Relaxed structures from a DFT study of hexafluorobutadiene adsorbed on fluorinated wurtzite ZnO(10-10), with 11.9 F per nm²

They can include metastable forms and reference structures, such as a clean host or a free molecule. Learned potentials proposed many of the starting structures, and made any amorphous part.

A slab (C4F38O48Zn64), relaxed in r2SCAN+rVV10 with the first 72 atoms held:
154
Lattice="12.9027 0 0 0 10.3924 0 0 0 34" pbc="T T F"
F 0.228 5.084 5
F 6.679 5.086 5.002
F 0.231 10.291 5
F 6.679 10.28 5.001
F 3.348 4.795 5.56
F 9.8 4.792 5.567
F 3.35 9.99 5.565
F 9.803 9.985 5.575
Zn 5.143 0.086 6.165
Zn 11.598 0.092 6.163
Zn 5.142 5.278 6.165
Zn 11.596 5.282 6.166
Zn 1.609 5.006 6.352
Zn 8.059 5.004 6.354
Zn 1.609 10.204 6.354
Zn 8.057 10.197 6.355
O 4.894 1.881 6.752
O 11.345 1.885 6.753
O 4.891 7.072 6.755
O 11.343 7.074 6.755
F 1.657 1.815 6.924
F 8.106 1.809 6.923
F 1.655 7.01 6.924
F 8.105 7.008 6.924
Zn 6.365 2.623 7.646
Zn 12.816 2.628 7.646
O 0.067 4.546 7.565
O 6.515 4.541 7.564
Zn 6.362 7.818 7.645
Zn 12.815 7.821 7.645
O 0.065 9.74 7.562
O 6.511 9.736 7.564
Zn 3.394 2.386 7.68
Zn 9.843 2.387 7.68
Zn 3.392 7.582 7.68
Zn 9.842 7.583 7.68
F 2.96 4.326 7.984
F 9.396 4.321 7.989
F 2.952 9.521 7.987
F 9.393 9.515 7.994
Zn 0.012 5.168 9.414
Zn 6.463 5.165 9.413
Zn 0.011 10.362 9.412
Zn 6.462 10.361 9.413
O 0.015 1.943 9.505
O 6.466 1.941 9.506
O 0.015 7.141 9.506
O 6.466 7.138 9.506
O 3.229 1.921 9.574
O 9.68 1.92 9.573
O 3.228 7.118 9.574
O 9.68 7.115 9.574
Zn 3.212 5.186 9.766
Zn 9.664 5.185 9.766
Zn 3.213 10.382 9.767
Zn 9.664 10.382 9.767
Zn 1.595 2.583 10.441
Zn 4.875 2.57 10.447
Zn 8.046 2.583 10.441
Zn 11.327 2.569 10.447
Zn 1.595 7.781 10.441
Zn 4.876 7.765 10.447
Zn 8.047 7.78 10.441
Zn 11.326 7.766 10.447
O 1.552 4.545 10.519
O 4.884 4.542 10.481
O 8.002 4.544 10.52
O 11.336 4.541 10.481
O 1.551 9.742 10.519
O 4.884 9.737 10.481
O 8.002 9.741 10.52
O 11.336 9.738 10.481
O 4.912 1.943 12.344
O 8.061 1.923 12.293
O 1.589 1.958 12.318
O 11.372 1.952 12.314
Zn 4.877 5.202 12.336
Zn 11.352 5.178 12.33
O 1.547 7.161 12.312
O 7.959 7.179 12.322
O 11.326 7.153 12.335
Zn 1.575 5.194 12.38
Zn 8.012 5.215 12.365
O 4.874 7.173 12.351
Zn 1.554 10.39 12.37
Zn 4.925 10.361 12.351
Zn 7.993 10.355 12.393
Zn 11.334 10.38 12.352
Zn 9.648 7.805 13.032
Zn 3.244 2.582 13.086
Zn 9.697 2.582 13.083
Zn 3.2 7.808 13.071
O 3.241 4.528 13.243
O 9.676 4.532 13.157
O 9.672 9.736 13.225
O 3.245 9.756 13.236
O 0.005 4.545 13.305
O 6.433 4.534 13.284
O 12.901 9.752 13.33
Zn 0.021 2.575 13.403
Zn 6.521 2.564 13.369
Zn 12.898 7.784 13.412
O 6.433 9.751 13.43
Zn 6.433 7.762 13.497
F 2.942 6.947 14.837
F 9.402 6.96 14.804
F 9.918 1.748 14.855
F 3.054 1.871 14.947
Zn 9.884 5.031 15.032
Zn 3.335 4.948 15.127
Zn 6.393 5.052 15.144
Zn 12.722 5.248 15.148
Zn 9.832 10.143 15.136
Zn 3.28 10.31 15.072
Zn 12.791 0.03 15.199
Zn 6.537 0.194 15.235
O 0.074 1.943 15.237
O 6.799 2.066 15.191
O 0.002 7.154 15.249
O 6.433 7.034 15.293
F 8.175 4.562 15.806
F 1.652 9.518 15.795
F 8.105 9.455 15.838
F 1.566 4.571 15.863
O 11.296 4.425 16.022
O 11.33 9.688 16.105
O 4.855 10.072 16.128
O 4.824 4.771 16.245
Zn 1.583 7.53 16.439
Zn 11.358 2.584 16.526
Zn 8.005 7.453 16.472
Zn 1.347 2.582 16.564
Zn 7.915 2.605 16.677
Zn 11.566 7.894 16.682
Zn 5.118 6.745 16.888
Zn 4.957 3.008 17.212
F 9.773 7.379 17.243
F 9.631 2.178 17.333
F 3.293 7.18 17.295
F 2.946 2.919 17.435
C 4.7 10.302 17.462
F 6.83 0.827 17.633
F 3.359 0.037 17.725
F 12.795 2.414 17.82
F 6.777 3.645 17.797
F 0.229 7.676 17.808
F 6.737 6.977 17.877
C 5.399 1.148 18
F 5.097 9.158 18.108
C 5.373 1.243 19.454
F 4.637 3.471 19.609
C 5.019 2.328 20.148
F 5.754 0.181 20.196
F 4.99 2.386 21.447

A slab (C4F38O48Zn64), relaxed in r2SCAN+rVV10 with the first 72 atoms held:
154
Lattice="12.9027 0 0 0 10.3924 0 0 0 34" pbc="T T F"
F 0.228 5.084 5
F 6.679 5.086 5.002
F 0.231 10.291 5
F 6.679 10.28 5.001
F 3.348 4.795 5.56
F 9.8 4.792 5.567
F 3.35 9.99 5.565
F 9.803 9.985 5.575
Zn 5.143 0.086 6.165
Zn 11.598 0.092 6.163
Zn 5.142 5.278 6.165
Zn 11.596 5.282 6.166
Zn 1.609 5.006 6.352
Zn 8.059 5.004 6.354
Zn 1.609 10.204 6.354
Zn 8.057 10.197 6.355
O 4.894 1.881 6.752
O 11.345 1.885 6.753
O 4.891 7.072 6.755
O 11.343 7.074 6.755
F 1.657 1.815 6.924
F 8.106 1.809 6.923
F 1.655 7.01 6.924
F 8.105 7.008 6.924
Zn 6.365 2.623 7.646
Zn 12.816 2.628 7.646
O 0.067 4.546 7.565
O 6.515 4.541 7.564
Zn 6.362 7.818 7.645
Zn 12.815 7.821 7.645
O 0.065 9.74 7.562
O 6.511 9.736 7.564
Zn 3.394 2.386 7.68
Zn 9.843 2.387 7.68
Zn 3.392 7.582 7.68
Zn 9.842 7.583 7.68
F 2.96 4.326 7.984
F 9.396 4.321 7.989
F 2.952 9.521 7.987
F 9.393 9.515 7.994
Zn 0.012 5.168 9.414
Zn 6.463 5.165 9.413
Zn 0.011 10.362 9.412
Zn 6.462 10.361 9.413
O 0.015 1.943 9.505
O 6.466 1.941 9.506
O 0.015 7.141 9.506
O 6.466 7.138 9.506
O 3.229 1.921 9.574
O 9.68 1.92 9.573
O 3.228 7.118 9.574
O 9.68 7.115 9.574
Zn 3.212 5.186 9.766
Zn 9.664 5.185 9.766
Zn 3.213 10.382 9.767
Zn 9.664 10.382 9.767
Zn 1.595 2.583 10.441
Zn 4.875 2.57 10.447
Zn 8.046 2.583 10.441
Zn 11.327 2.569 10.447
Zn 1.595 7.781 10.441
Zn 4.876 7.765 10.447
Zn 8.047 7.78 10.441
Zn 11.326 7.766 10.447
O 1.552 4.545 10.519
O 4.884 4.542 10.481
O 8.002 4.544 10.52
O 11.336 4.541 10.481
O 1.551 9.742 10.519
O 4.884 9.737 10.481
O 8.002 9.741 10.52
O 11.336 9.738 10.481
O 1.547 1.959 12.314
O 4.895 1.955 12.343
O 8.005 1.965 12.312
Zn 4.902 5.177 12.345
O 11.345 7.146 12.342
O 1.548 7.158 12.312
O 4.891 7.151 12.343
O 7.996 7.158 12.305
Zn 4.915 10.372 12.342
Zn 11.358 10.379 12.345
Zn 8.02 0.002 12.373
O 11.346 1.961 12.35
Zn 1.566 5.194 12.378
Zn 8.016 5.195 12.374
Zn 11.358 5.169 12.351
Zn 1.569 10.386 12.379
Zn 3.215 2.594 13.05
Zn 9.667 7.8 13.031
Zn 9.669 2.605 13.06
Zn 3.213 7.798 13.052
O 3.236 4.532 13.202
O 9.681 4.543 13.208
O 3.247 9.738 13.196
O 9.686 9.736 13.2
O 0.01 4.539 13.338
O 6.457 4.555 13.34
O 6.466 9.743 13.338
O 0.004 9.755 13.336
Zn 0.02 2.57 13.444
Zn 6.467 2.585 13.419
Zn 0.012 7.784 13.428
Zn 6.465 7.771 13.423
F 9.421 1.734 14.842
F 2.965 1.75 14.841
F 2.986 6.924 14.83
F 9.364 6.96 14.809
Zn 3.404 4.973 15.097
Zn 9.827 5.034 15.098
Zn 3.426 10.199 15.087
Zn 9.857 10.169 15.094
Zn 6.378 0.038 15.19
Zn 12.828 0.016 15.213
Zn 6.349 5.237 15.197
Zn 12.81 5.249 15.188
O 0.069 1.941 15.305
O 6.524 1.957 15.265
O 0.065 7.159 15.269
O 6.504 7.154 15.276
F 1.692 9.539 15.754
F 1.665 4.426 15.861
F 8.107 4.429 15.886
F 8.125 9.617 15.891
O 11.311 4.513 16.035
O 4.878 4.471 16.069
O 4.891 9.716 16.082
O 11.33 9.666 16.062
Zn 1.627 7.592 16.448
Zn 1.607 2.437 16.5
Zn 8.065 2.432 16.457
Zn 8.062 7.617 16.471
Zn 11.59 2.735 16.629
Zn 5.14 2.679 16.659
Zn 5.144 7.916 16.657
Zn 11.606 7.904 16.732
F 9.8 7.332 17.236
F 3.344 2.206 17.281
F 9.806 2.232 17.267
F 3.361 7.42 17.265
F 6.689 2.506 17.821
F 0.226 2.782 17.822
F 0.271 7.608 17.833
F 6.687 7.748 17.826
F 0.719 0.082 17.975
F 11.111 9.182 18.939
C 11.58 0.034 19.228
C 0.089 0.256 19.179
C 10.672 0.948 19.578
F 9.399 0.691 19.697
F 10.961 2.185 19.883
F 2.1 1.038 20.039
C 0.845 0.709 20.176
F 0.409 0.906 21.393
